Relaxed point defects in LiNB3 (P-3m1)

Each is one defect in a periodic cell, named by the atoms that it adds and removes. Nearby atoms may have rearranged, and its site needn't be the most stable one. Unless it was free, the lattice is the bulk crystal's, which may come from another functional.

One N vacancy (B84Li28N27, net moment 1 μB), relaxed in r2SCAN:
139
Lattice="-8.3626 -7.2422 0 6.2719 18.1055 0 4.1813 0 -10.4212" pbc="T T T"
B -2.973 -4.403 -9.752
B -3.948 -6.089 -9.749
B -1.243 -4.182 -9.697
B -2.133 -2.741 -9.672
B -0.866 -0.536 -9.655
B 0.864 -0.493 -9.652
B 3.396 -0.407 -9.665
B -0.024 0.972 -9.651
B 1.162 3.159 -9.661
B 2.019 4.654 -9.664
B 5.035 6.722 -9.67
B 0.846 6.785 -9.669
B 3.314 6.757 -9.669
B 4.194 8.224 -9.673
B 2.999 10.405 -9.693
B 5.431 10.365 -9.716
B 7.129 10.362 -9.699
B 6.288 11.842 -9.714
B 7.504 14.018 -9.675
B 8.372 15.522 -9.672
B 2.845 3.184 -9.567
N -2.113 -1.289 -9.128
N 2.145 -1.144 -9.121
N -0.035 2.401 -9.107
N 2.068 6.07 -9.114
N 4.211 9.66 -9.14
N 6.283 13.257 -9.138
Li 2.068 1.227 -8.563
Li 4.15 4.828 -8.562
Li -0.086 -2.446 -8.528
Li -0.067 4.88 -8.515
Li 2.076 8.493 -8.529
Li 6.278 8.5 -8.52
Li 4.287 12.003 -8.509
Li -4.206 -4.823 -7.416
Li -2.122 -1.206 -7.093
Li 0.021 2.43 -7.081
Li 2.095 6.035 -7.089
Li 4.175 9.643 -7.089
Li 6.258 13.285 -7.081
Li 8.344 16.913 -7.094
N -2.096 1.208 -6.493
N 2.085 1.21 -6.506
N -0.001 4.826 -6.495
N 4.178 4.834 -6.503
N 2.093 8.449 -6.5
N 4.189 12.07 -6.498
N 6.272 15.692 -6.502
B -2.954 -3.13 -5.961
B -1.239 -3.125 -5.955
B -0.006 -0.987 -5.953
B -0.86 0.495 -5.951
B 0.852 0.497 -5.952
B 2.096 2.633 -5.953
B 2.949 4.113 -5.955
B -0.001 6.253 -5.952
B 0.857 7.736 -5.954
B 2.091 9.879 -5.959
B 1.236 11.367 -5.965
B 2.946 11.365 -5.965
B 4.174 13.497 -5.96
B 7.506 14.978 -5.954
B -2.091 2.632 -5.945
B -1.234 4.115 -5.944
B 1.237 4.116 -5.948
B 4.179 6.255 -5.945
B 3.323 7.737 -5.944
B 5.034 7.737 -5.942
B 5.417 11.357 -5.944
B -5.413 -4.114 -4.473
B -2.093 -2.633 -4.472
B -3.327 -0.494 -4.46
B -0.857 -0.494 -4.466
B 0.855 -0.496 -4.472
B -0.003 0.988 -4.466
B -2.947 3.127 -4.462
B -1.233 3.127 -4.46
B 1.235 3.128 -4.466
B -2.089 4.611 -4.462
B 2.091 4.609 -4.466
B -0.856 6.75 -4.469
B 0.855 6.748 -4.468
B 3.323 6.747 -4.461
B 0 8.232 -4.474
B 4.18 8.231 -4.461
B 1.235 10.372 -4.481
B 2.945 10.373 -4.476
B 2.092 11.855 -4.481
B 3.323 13.991 -4.478
B 5.035 13.992 -4.474
N -4.179 -4.828 -3.93
N -2.091 -1.208 -3.914
N 0 2.413 -3.911
N -2.092 6.04 -3.919
N 2.087 6.035 -3.914
N 0.002 9.657 -3.931
N 4.177 9.66 -3.917
Li -6.268 -6.032 -3.375
Li -4.176 -2.428 -3.322
Li -2.074 1.213 -3.303
Li 0.008 4.832 -3.3
Li 2.096 8.45 -3.331
Li 4.172 12.066 -3.347
Li 6.268 15.686 -3.323
Li -2.071 -1.179 -1.88
Li -4.156 2.386 -1.887
Li -0.046 2.453 -1.856
Li -2.121 6.017 -1.885
Li 2.113 6.032 -1.882
Li 0.027 9.64 -1.912
Li 2.131 13.247 -1.915
N 0.049 12.04 -1.375
N -4.213 -2.413 -1.278
N 2.096 8.423 -1.29
N -2.091 8.479 -1.278
N 4.177 12.107 -1.312
N -2.084 1.231 -1.237
N -0.022 4.788 -1.247
B -6.226 -4.656 -0.806
B 2.112 9.858 -0.761
B -1.175 11.344 -0.802
B 1.262 11.338 -0.785
B 2.963 11.353 -0.767
B -5.426 -3.174 -0.745
B -4.186 -0.996 -0.718
B -5.038 0.479 -0.72
B -3.323 0.491 -0.704
B -0.817 0.561 -0.687
B -2.107 2.647 -0.666
B 1.196 4.043 -0.693
B -2.98 4.14 -0.717
B -1.256 4.11 -0.667
B -0.011 6.232 -0.726
B -0.857 7.736 -0.737
B 0.857 7.716 -0.737
B -2.051 9.907 -0.74
B 4.178 13.53 -0.739
B 3.311 15.005 -0.732
B 5.031 15.012 -0.735
